Relaxed structures from a DFT study of Ir on C's site in C (Fd-3m)

They can include metastable forms and reference structures, such as a clean host or a free molecule. Learned potentials proposed many of the starting structures, and made any amorphous part.

A periodic cell (C255Ir, charge +1), relaxed in HSE06:
256
Lattice="-7.0907 7.0907 7.0907 7.0907 -7.0907 7.0907 7.0907 7.0907 -7.0907" pbc="T T T"
C 6.2 6.202 -6.199
C 7.085 5.321 -5.317
C 5.316 7.09 -5.314
C 6.201 4.432 -4.431
C 4.431 6.204 -4.429
C 3.548 3.546 -3.544
C 7.086 3.546 -3.546
C 5.317 5.318 -3.545
C 3.549 7.095 -3.544
C 2.666 2.662 -2.656
C 4.433 4.432 -2.659
C 7.971 4.434 -2.662
C 2.668 6.214 -2.658
C 6.203 6.204 -2.661
C 4.433 7.979 -2.66
C 3.548 1.774 -1.772
C 7.086 1.772 -1.772
C 5.318 3.541 -1.777
C 8.857 3.546 -1.772
C 1.79 3.554 -1.763
C 3.55 5.321 -1.773
C 7.089 5.315 -1.777
C 1.775 7.096 -1.773
C 5.318 7.09 -1.776
C 3.544 8.864 -1.776
C 10.587 1.759 -1.724
C 2.663 0.889 -0.884
C 6.201 0.887 -0.886
C 4.433 2.658 -0.886
C 7.971 2.656 -0.884
C 2.669 4.437 -0.88
C 6.204 4.422 -0.896
C 0.891 6.215 -0.88
C 4.434 6.202 -0.891
C 2.656 7.98 -0.891
C 9.712 0.878 -0.849
C 0.923 2.667 -0.849
C 0 -0.001 0.006
C 3.545 0.005 -0.003
C 7.085 0.001 0.003
C 10.626 -0.009 0.018
C 1.79 1.775 0.018
C 5.317 1.773 0
C 8.845 1.77 0.018
C 3.55 3.545 0.003
C 7.089 3.54 -0.003
C 0.008 3.554 0.018
C 1.776 5.322 0.004
C 5.32 5.3 -0.018
C -0.001 7.096 0.003
C 3.544 7.09 -0.005
C 1.754 8.866 -0.018
C 6.212 6.167 0.849
C 2.621 9.758 0.849
C 2.653 -0.876 0.881
C 6.2 -0.881 0.885
C 9.743 -0.892 0.897
C 0.888 0.889 0.892
C 4.431 0.889 0.887
C 7.966 0.886 0.897
C 11.519 0.883 0.895
C -0.884 2.662 0.895
C 2.668 2.66 0.897
C 6.203 2.657 0.887
C 9.747 2.656 0.892
C 0.891 4.437 0.897
C 4.434 4.427 0.885
C 7.982 4.421 0.881
C -0.886 6.214 0.897
C 2.661 6.206 0.889
C 0.881 7.98 0.885
C 4.433 7.978 0.87
C 0.875 11.528 0.881
C 5.331 7.042 1.725
C 3.496 8.877 1.725
C 3.536 -1.755 1.764
C 7.091 -1.767 1.773
C 10.636 -1.776 1.778
C 1.769 0.005 1.774
C 5.316 0.004 1.772
C 8.86 0.001 1.778
C 0 1.774 1.777
C 3.549 1.774 1.777
C 7.086 1.772 1.777
C 10.635 1.772 1.777
C -1.772 3.546 1.777
C 1.775 3.545 1.778
C 5.318 3.542 1.773
C 8.866 3.54 1.774
C -0.001 5.321 1.778
C 3.544 5.312 1.773
C 7.099 5.3 1.764
C -1.772 7.095 1.777
C 1.766 7.09 1.773
C -0.004 8.864 1.772
C -1.774 10.632 1.777
C 1.754 10.645 1.764
C 9.754 -2.657 2.663
C 2.621 -2.622 2.651
C 6.202 -2.642 2.661
C 0.876 -0.876 2.659
C 4.428 -0.879 2.657
C 7.978 -0.881 2.663
C -0.889 0.888 2.661
C 2.658 0.889 2.66
C 6.202 0.888 2.661
C 9.749 0.887 2.662
C -2.658 2.657 2.661
C 0.886 2.658 2.662
C 4.433 2.657 2.661
C 7.976 2.657 2.66
C -0.887 4.432 2.662
C 2.656 4.427 2.663
C 6.207 4.424 2.657
C -2.657 6.204 2.66
C 0.881 6.202 2.663
C 4.433 6.188 2.661
C -0.889 7.979 2.661
C 2.642 7.978 2.661
C -2.658 9.748 2.661
C 0.878 9.753 2.657
C 3.496 -3.497 3.532
C 1.754 -1.755 3.543
C 5.317 -1.762 3.546
C 8.881 -1.755 3.548
C -0.005 0.004 3.545
C 3.544 0.004 3.545
C 7.091 0.004 3.547
C -1.773 1.773 3.546
C 1.772 1.773 3.546
C 5.317 1.773 3.546
C 8.863 1.773 3.546
C -3.542 3.541 3.545
C -0.005 3.541 3.547
C 3.544 3.542 3.547
C 7.091 3.542 3.545
C -1.773 5.318 3.546
C 1.754 5.3 3.548
C 5.317 5.307 3.546
C -3.542 7.09 3.545
C -0.004 7.09 3.547
C -1.773 8.863 3.546
C 1.761 8.863 3.546
C 7.139 -3.497 3.559
C 3.496 7.042 3.559
C 4.433 -2.642 4.431
C 8.014 -2.622 4.44
C 2.656 -0.881 4.429
C 6.207 -0.879 4.435
C 0.886 0.887 4.43
C 4.433 0.888 4.43
C 7.976 0.889 4.432
C -0.889 2.657 4.431
C 2.658 2.657 4.432
C 6.202 2.657 4.43
C 9.749 2.658 4.43
C -2.659 4.432 4.43
C 0.876 4.422 4.433
C 4.428 4.424 4.435
C 7.978 4.427 4.429
C -4.427 6.202 4.429
C -0.889 6.204 4.432
C 2.621 6.167 4.44
C 6.202 6.188 4.431
C -2.658 7.979 4.43
C 0.878 7.974 4.435
C -0.889 9.748 4.43
C 2.642 9.748 4.431
C 6.369 -4.266 4.598
C 4.266 7.811 4.598
C 3.544 -1.767 5.319
C 7.099 -1.755 5.327
C 1.775 0.001 5.313
C 5.318 0.004 5.319
C 0 1.772 5.315
C 3.549 1.772 5.314
C 7.086 1.774 5.314
C -1.774 3.546 5.315
C 1.769 3.54 5.318
C 5.316 3.542 5.319
C 8.86 3.545 5.313
C -3.545 5.321 5.313
C -0.006 5.315 5.318
C 3.536 5.3 5.328
C 7.091 5.312 5.319
C -5.313 7.09 5.319
C -1.774 7.095 5.314
C 1.754 7.082 5.328
C 7.139 -5.305 5.367
C 5.331 -3.497 5.367
C 5.304 7.042 5.367
C 6.202 -6.203 6.221
C 4.433 -4.433 6.221
C 2.661 -2.661 6.203
C 6.212 -2.622 6.242
C 0.891 -0.892 6.195
C 4.434 -0.881 6.207
C -0.884 0.883 6.197
C 2.668 0.886 6.195
C 6.203 0.889 6.205
C -2.663 2.662 6.197
C 0.888 2.656 6.2
C 4.431 2.657 6.205
C 7.966 2.66 6.195
C -4.438 4.437 6.195
C -0.89 4.434 6.2
C 2.653 4.421 6.21
C 6.2 4.427 6.207
C -2.66 6.214 6.195
C 0.875 6.199 6.21
C 4.423 6.167 6.242
C 5.317 -5.318 7.102
C 3.544 -3.545 7.097
C 1.776 -1.777 7.087
C 5.32 -1.755 7.109
C 0.008 -0.009 7.073
C 3.55 0.001 7.088
C -1.773 1.773 7.08
C 1.79 1.77 7.073
C 5.317 1.773 7.091
C 0 3.546 7.085
C 3.545 3.54 7.094
C 7.085 3.545 7.088
C -3.555 3.554 7.073
C -5.323 5.322 7.087
C -1.776 5.336 7.073
C 1.768 5.314 7.095
C 5.315 5.3 7.109
C 0.923 0.878 7.94
C -2.668 4.469 7.94
C 4.434 -2.657 7.983
C 2.669 -0.892 7.972
C 4.433 0.887 7.977
C -0.888 2.657 7.961
C 2.663 2.656 7.975
C 6.201 2.658 7.977
C 0.884 4.429 7.98
C 4.43 4.422 7.987
C 0.048 1.759 8.815
C -1.787 3.594 8.815
C 3.55 -1.776 8.864
C 1.79 -0.009 8.855
C 3.548 1.772 8.863
C 1.778 3.546 8.863
C -0.721 0.721 9.585
C -2.825 2.824 9.585
C 2.668 -2.669 9.749
C 0.923 -0.924 9.742
C 2.666 0.883 9.747
C 0.902 2.657 9.752
C 1.79 -1.791 10.634
C 0.048 -0.049 10.623
Ir -1.773 1.773 10.636
C 1.783 1.773 10.636
C 0.902 0.888 11.521
C 0.884 -0.884 13.293

A periodic cell (C255Ir, net moment 1 μB), relaxed in HSE06:
256
Lattice="-7.0907 7.0907 7.0907 7.0907 -7.0907 7.0907 7.0907 7.0907 -7.0907" pbc="T T T"
C 6.2 6.202 -6.198
C 7.082 5.323 -5.317
C 5.316 7.09 -5.314
C 6.201 4.432 -4.43
C 4.431 6.204 -4.429
C 3.548 3.545 -3.544
C 7.086 3.547 -3.546
C 5.317 5.318 -3.544
C 3.549 7.094 -3.544
C 2.665 2.661 -2.656
C 4.433 4.431 -2.659
C 7.97 4.436 -2.661
C 2.667 6.213 -2.659
C 6.202 6.206 -2.66
C 4.432 7.979 -2.66
C 3.548 1.774 -1.772
C 7.088 1.772 -1.773
C 5.319 3.542 -1.776
C 8.858 3.545 -1.772
C 1.788 3.552 -1.762
C 3.549 5.32 -1.773
C 7.088 5.316 -1.776
C 1.774 7.094 -1.774
C 5.318 7.091 -1.774
C 3.544 8.864 -1.776
C 10.6 1.753 -1.727
C 2.664 0.89 -0.884
C 6.203 0.888 -0.887
C 9.718 0.88 -0.853
C 4.434 2.659 -0.886
C 7.973 2.657 -0.884
C 2.668 4.436 -0.881
C 6.204 4.423 -0.894
C 0.89 6.212 -0.882
C 4.433 6.202 -0.89
C 2.654 7.98 -0.893
C 0.924 2.661 -0.848
C 0 -0.001 0.007
C 3.546 0.008 -0.004
C 7.087 0.002 0.002
C 10.629 -0.01 0.017
C 1.792 1.776 0.02
C 5.318 1.773 0
C 8.848 1.769 0.016
C 3.55 3.545 0.004
C 7.09 3.541 -0.002
C 0.009 3.552 0.017
C 1.776 5.321 0.004
C 5.321 5.302 -0.015
C -0.002 7.094 0.002
C 3.545 7.091 -0.004
C 1.744 8.867 -0.028
C 2.606 9.755 0.834
C 2.652 -0.873 0.88
C 6.201 -0.88 0.882
C 9.745 -0.892 0.896
C 0.888 0.89 0.892
C 4.432 0.889 0.886
C 7.968 0.886 0.895
C 11.52 0.883 0.893
C -0.884 2.661 0.893
C 2.67 2.659 0.898
C 6.204 2.657 0.887
C 9.748 2.656 0.891
C 0.891 4.436 0.896
C 4.434 4.428 0.886
C 7.982 4.422 0.882
C -0.887 6.213 0.895
C 2.661 6.206 0.889
C 6.21 6.171 0.856
C 0.879 7.98 0.882
C 4.431 7.98 0.874
C 0.872 11.529 0.88
C 5.338 7.045 1.737
C 3.48 8.883 1.708
C 7.09 -1.768 1.773
C 10.636 -1.776 1.778
C 3.533 -1.749 1.761
C 1.767 0.008 1.774
C 5.317 0.004 1.772
C 8.86 0 1.777
C 0 1.774 1.777
C 3.55 1.774 1.778
C 7.087 1.772 1.777
C 10.636 1.771 1.776
C -1.772 3.545 1.776
C 1.776 3.545 1.778
C 5.319 3.543 1.773
C 8.867 3.54 1.773
C -0.001 5.32 1.777
C 3.546 5.314 1.774
C 7.1 5.302 1.767
C -1.772 7.094 1.777
C 1.768 7.091 1.773
C -0.005 8.864 1.772
C -1.775 10.631 1.778
C 1.748 10.648 1.761
C 9.753 -2.658 2.663
C 2.606 -2.607 2.654
C 6.201 -2.647 2.659
C 0.87 -0.87 2.66
C 4.428 -0.878 2.656
C 7.978 -0.882 2.662
C -0.89 0.89 2.661
C 2.658 0.889 2.66
C 6.202 0.888 2.66
C 9.749 0.886 2.661
C -2.658 2.657 2.66
C 0.886 2.659 2.662
C 4.433 2.658 2.661
C 7.977 2.656 2.659
C -0.887 4.431 2.661
C 2.657 4.428 2.663
C 6.207 4.425 2.657
C -2.657 6.204 2.659
C 0.882 6.202 2.662
C 4.435 6.19 2.663
C -0.888 7.979 2.66
C 2.646 7.98 2.659
C -2.658 9.748 2.661
C 0.877 9.753 2.656
C 3.48 -3.48 3.526
C 5.316 -1.765 3.545
C 8.879 -1.758 3.549
C 1.744 -1.744 3.542
C -0.009 0.008 3.545
C 3.544 0.004 3.545
C 7.09 0.002 3.546
C -1.774 1.773 3.546
C 1.772 1.773 3.546
C 5.317 1.773 3.545
C 8.863 1.772 3.545
C -3.541 3.54 3.544
C -0.004 3.542 3.547
C 3.545 3.543 3.547
C 7.091 3.542 3.544
C -1.772 5.318 3.545
C 1.757 5.302 3.549
C 5.32 5.309 3.548
C -3.542 7.09 3.544
C -0.002 7.091 3.546
C -1.773 8.864 3.545
C 1.765 8.864 3.545
C 7.135 -3.51 3.566
C 3.509 7.045 3.566
C 4.431 -2.647 4.429
C 8.01 -2.628 4.438
C 2.654 -0.88 4.429
C 6.206 -0.882 4.434
C 0.885 0.888 4.431
C 4.432 0.888 4.43
C 7.975 0.887 4.43
C -0.889 2.658 4.431
C 2.659 2.657 4.432
C 6.2 2.657 4.428
C 9.749 2.658 4.429
C -2.659 4.432 4.429
C 0.878 4.423 4.432
C 4.429 4.425 4.435
C 7.979 4.426 4.428
C -4.426 6.202 4.428
C -0.888 6.206 4.43
C 2.628 6.171 4.438
C 6.206 6.189 4.434
C -2.658 7.981 4.428
C 0.881 7.975 4.434
C -0.888 9.749 4.43
C 2.646 9.75 4.429
C 6.362 -4.311 4.59
C 4.311 7.818 4.59
C 3.545 -1.768 5.318
C 7.098 -1.759 5.326
C 1.774 0.002 5.315
C 5.318 0.002 5.318
C -0.001 1.772 5.316
C 3.549 1.772 5.315
C 7.082 1.773 5.31
C -1.774 3.546 5.314
C 1.77 3.541 5.318
C 5.316 3.542 5.319
C 8.858 3.545 5.311
C -3.545 5.323 5.311
C -0.004 5.316 5.317
C 3.538 5.302 5.328
C 7.091 5.311 5.319
C -5.312 7.09 5.319
C -1.774 7.099 5.31
C 1.759 7.083 5.326
C 7.139 -5.309 5.367
C 5.338 -3.51 5.363
C 5.308 7.041 5.367
C 6.206 -6.207 6.22
C 4.435 -4.435 6.219
C 2.661 -2.662 6.203
C 6.21 -2.628 6.238
C 0.89 -0.891 6.197
C 4.433 -0.882 6.207
C -0.885 0.885 6.2
C 2.667 0.886 6.196
C 6.202 0.887 6.203
C -2.663 2.663 6.196
C 0.888 2.657 6.201
C 4.431 2.656 6.205
C 7.961 2.659 6.189
C -4.439 4.438 6.191
C -0.89 4.436 6.198
C 2.654 4.422 6.21
C 6.2 4.426 6.207
C -2.659 6.22 6.189
C 0.878 6.2 6.209
C 4.429 6.166 6.243
C 5.32 -5.32 7.1
C 3.546 -3.547 7.095
C 1.776 -1.777 7.088
C 5.321 -1.758 7.107
C 0.007 -0.008 7.077
C 3.549 0 7.089
C -1.774 1.774 7.084
C 1.788 1.769 7.076
C 5.317 1.772 7.091
C -0.001 3.545 7.087
C 3.545 3.54 7.095
C 7.083 3.545 7.086
C -3.558 3.557 7.067
C -5.323 5.323 7.086
C -1.777 5.346 7.063
C 1.769 5.314 7.095
C 5.314 5.298 7.111
C 0.919 0.88 7.946
C -2.665 4.484 7.925
C 4.434 -2.658 7.981
C 2.668 -0.892 7.973
C 4.433 0.886 7.978
C -0.89 2.659 7.965
C 2.662 2.656 7.976
C 6.201 2.658 7.977
C 0.884 4.429 7.98
C 4.431 4.42 7.989
C 0.045 1.753 8.828
C -1.793 3.61 8.799
C 3.55 -1.776 8.864
C 1.789 -0.01 8.857
C 3.548 1.771 8.864
C 1.776 3.544 8.865
C -2.905 2.904 9.505
C -0.728 0.728 9.63
C 2.67 -2.67 9.75
C 0.924 -0.925 9.748
C 2.665 0.883 9.748
C 0.9 2.655 9.754
C 1.792 -1.793 10.633
C 0.049 -0.049 10.627
Ir -1.848 1.847 10.562
C 1.782 1.77 10.639
C 0.901 0.884 11.525
C 0.884 -0.885 13.294

A periodic cell (C255Ir, charge -1), relaxed in HSE06:
256
Lattice="-7.0907 7.0907 7.0907 7.0907 -7.0907 7.0907 7.0907 7.0907 -7.0907" pbc="T T T"
C 6.211 6.197 -6.195
C 7.094 5.314 -5.313
C 5.319 7.089 -5.317
C 6.202 4.429 -4.43
C 4.432 6.204 -4.431
C 3.547 3.544 -3.545
C 7.083 3.551 -3.544
C 5.315 5.319 -3.545
C 3.546 7.091 -3.544
C 5.317 8.862 -3.544
C 6.201 2.659 -2.658
C 4.431 4.431 -2.66
C 7.94 4.469 -2.656
C 2.663 6.206 -2.66
C 6.193 6.215 -2.658
C 4.43 7.978 -2.659
C 2.665 9.743 -2.657
C 9.676 2.732 -2.645
C 7.083 1.775 -1.769
C 1.776 3.545 -1.775
C 5.315 3.545 -1.774
C 8.804 3.604 -1.775
C 3.545 5.317 -1.775
C 7.07 5.338 -1.775
C 1.774 7.09 -1.773
C 5.313 7.095 -1.775
C 3.548 8.861 -1.773
C 1.785 10.624 -1.772
C 10.32 2.089 -1.455
C 6.201 0.886 -0.885
C 0.89 2.655 -0.889
C 4.43 2.653 -0.891
C 7.952 2.669 -0.875
C 2.66 4.427 -0.892
C 6.196 4.436 -0.887
C 4.43 6.203 -0.89
C 2.66 7.974 -0.888
C 0.891 9.743 -0.886
C 9.676 0.899 -0.812
C 0.03 -0.006 0.025
C 3.547 -0.001 0
C 7.083 0 0.007
C 10.633 -0.001 0.009
C 1.776 1.769 0.001
C 5.315 1.77 0.001
C 3.546 3.533 -0.011
C 7.078 3.549 0.006
C 1.771 5.312 -0.008
C 5.315 5.314 -0.006
C 3.545 7.086 -0.006
C 1.773 8.859 -0.003
C 0.005 10.627 0.003
C 8.804 1.769 0.06
C 2.663 -0.887 0.888
C 6.202 -0.886 0.885
C 9.751 -0.889 0.892
C 0.901 0.882 0.899
C 4.431 0.884 0.887
C 7.94 0.888 0.925
C 11.521 0.887 0.889
C -0.885 2.657 0.892
C 2.66 2.652 0.883
C 6.196 2.657 0.892
C 9.739 2.669 0.913
C 0.885 4.427 0.883
C 4.428 4.411 0.867
C 7.974 4.434 0.89
C 2.655 6.193 0.872
C 6.206 6.202 0.879
C 0.874 7.973 0.873
C 4.436 7.972 0.878
C -0.886 9.745 0.888
C 2.662 9.746 0.884
C 0.89 11.518 0.889
C 3.548 5.28 1.736
C 1.749 7.085 1.744
C 3.547 -1.77 1.77
C 7.094 -1.769 1.77
C 10.637 -1.777 1.777
C 1.78 0 1.779
C 5.315 -0.001 1.775
C 8.857 0 1.781
C 0.003 1.771 1.777
C 3.545 1.769 1.773
C 7.07 1.769 1.794
C 10.633 1.775 1.781
C 1.77 3.536 1.768
C 5.315 3.538 1.77
C 8.859 3.55 1.787
C -1.774 3.551 1.781
C -0.005 5.314 1.77
C 7.091 5.317 1.773
C -1.772 7.093 1.775
C 5.324 7.084 1.758
C -0.003 8.862 1.77
C 3.551 8.857 1.76
C -1.773 10.628 1.779
C 1.775 10.633 1.774
C 2.655 4.416 2.649
C 4.427 6.155 2.611
C 2.636 7.951 2.618
C 2.66 -2.655 2.658
C 6.211 -2.651 2.653
C 9.754 -2.659 2.66
C 0.888 -0.884 2.661
C 4.431 -0.887 2.66
C 7.979 -0.886 2.662
C -0.886 0.886 2.66
C 2.663 0.884 2.662
C 6.193 0.886 2.671
C 9.749 0.886 2.663
C -2.659 2.659 2.663
C 0.886 2.654 2.66
C 4.43 2.654 2.659
C 7.972 2.657 2.668
C -0.887 4.429 2.662
C 6.206 4.423 2.658
C -2.659 6.215 2.671
C 0.878 6.197 2.653
C -0.886 7.977 2.66
C -2.658 9.745 2.662
C 0.882 9.748 2.658
C 3.466 6.946 3.402
C 3.543 -3.538 3.546
C 7.12 -3.522 3.541
C 1.767 -1.766 3.547
C 5.319 -1.773 3.545
C 8.871 -1.768 3.547
C -0.002 0.002 3.545
C 3.546 0 3.547
C 7.089 -0.001 3.549
C 1.774 1.77 3.546
C 8.864 1.77 3.549
C -3.543 3.545 3.549
C -0.006 3.537 3.547
C 3.545 3.538 3.542
C 7.094 3.538 3.549
C -1.772 5.319 3.549
C 1.749 5.288 3.541
C 5.324 5.302 3.54
C -0.001 7.089 3.545
C -1.773 8.862 3.547
C 1.764 8.865 3.546
C 5.313 1.769 3.551
C -3.542 7.095 3.551
C 4.431 -2.657 4.434
C 7.992 -2.648 4.429
C 2.658 -0.884 4.432
C 6.204 -0.887 4.433
C 0.886 0.887 4.431
C 4.43 0.885 4.434
C 7.977 0.884 4.433
C -0.889 2.655 4.431
C 2.66 2.656 4.43
C 6.205 2.654 4.434
C -2.657 4.431 4.433
C 0.874 4.417 4.429
C 4.436 4.422 4.428
C 7.997 4.411 4.436
C -4.428 6.203 4.434
C -0.886 6.204 4.433
C 2.636 6.162 4.407
C 6.253 6.155 4.437
C -2.658 7.978 4.434
C 0.884 7.978 4.434
C -4.429 9.748 4.43
Ir 4.286 8.123 4.579
C 5.318 -3.538 5.322
C 3.543 -1.766 5.322
C 7.094 -1.77 5.318
C 1.773 0.002 5.317
C 5.317 0 5.318
C 0.001 1.772 5.316
C 3.548 1.771 5.317
C 7.091 1.769 5.319
C -1.772 3.544 5.317
C 1.773 3.541 5.315
C 5.322 3.538 5.319
C -3.542 5.317 5.319
C -0.003 5.314 5.318
C 3.551 5.304 5.313
C 7.128 5.28 5.316
C -5.312 7.086 5.319
C -1.773 7.091 5.318
C 1.764 7.09 5.322
C -3.544 8.861 5.317
C 5.462 6.946 5.398
C 6.206 -2.655 6.204
C 2.648 -2.634 6.216
C 0.881 -0.879 6.203
C 4.432 -0.884 6.206
C 7.976 -0.887 6.201
C -0.886 0.887 6.201
C 2.665 0.887 6.2
C 6.202 0.884 6.201
C -2.657 2.657 6.202
C 0.891 2.658 6.199
C 4.434 2.656 6.204
C -4.426 4.427 6.205
C -0.886 4.432 6.201
C 2.662 4.428 6.202
C 6.215 4.416 6.209
C -6.189 6.193 6.209
C -2.658 6.206 6.201
C 0.882 6.202 6.204
C 4.457 6.162 6.228
C -4.429 7.974 6.204
C 4.419 -4.358 6.279
C 5.318 -5.316 7.1
C 7.09 -3.549 7.089
C 1.768 -1.76 7.096
C 5.317 -1.766 7.097
C 0.003 0.003 7.085
C 3.547 0.002 7.091
C 7.085 0 7.084
C -1.769 1.772 7.085
C 1.785 1.772 7.08
C 5.318 1.77 7.09
C -3.542 3.545 7.088
C 0.005 3.547 7.083
C 3.549 3.541 7.091
C -5.309 5.312 7.094
C -1.773 5.323 7.084
C 1.775 5.318 7.089
C 5.323 5.288 7.116
C 3.549 -3.487 7.151
C 4.43 -2.622 8.015
C 2.661 -0.879 7.983
C 6.203 -0.884 7.976
C 0.907 0.889 7.958
C 4.433 0.887 7.978
C -0.876 2.662 7.963
C 2.665 2.658 7.973
C -2.655 4.443 7.963
C 0.89 4.433 7.974
C 4.435 4.417 7.99
C 0.037 1.77 8.827
C -1.768 3.569 8.835
C 3.548 -1.753 8.885
C 1.779 0.003 8.861
C 3.548 1.772 8.863
C 1.781 3.547 8.859
C 0.895 -0.889 9.749
C -0.838 0.89 9.702
C 2.663 0.887 9.75
C -2.634 2.682 9.709
C 0.901 2.662 9.74
C 2.661 -2.655 9.759
C -1.629 1.851 10.493
C 1.779 -1.777 10.64
C 0.016 -0.007 10.631
C 1.779 1.772 10.633
C 0.895 0.882 11.519
C -0.844 2.682 11.498
C 0.013 1.766 12.403
C -0.844 0.861 13.319
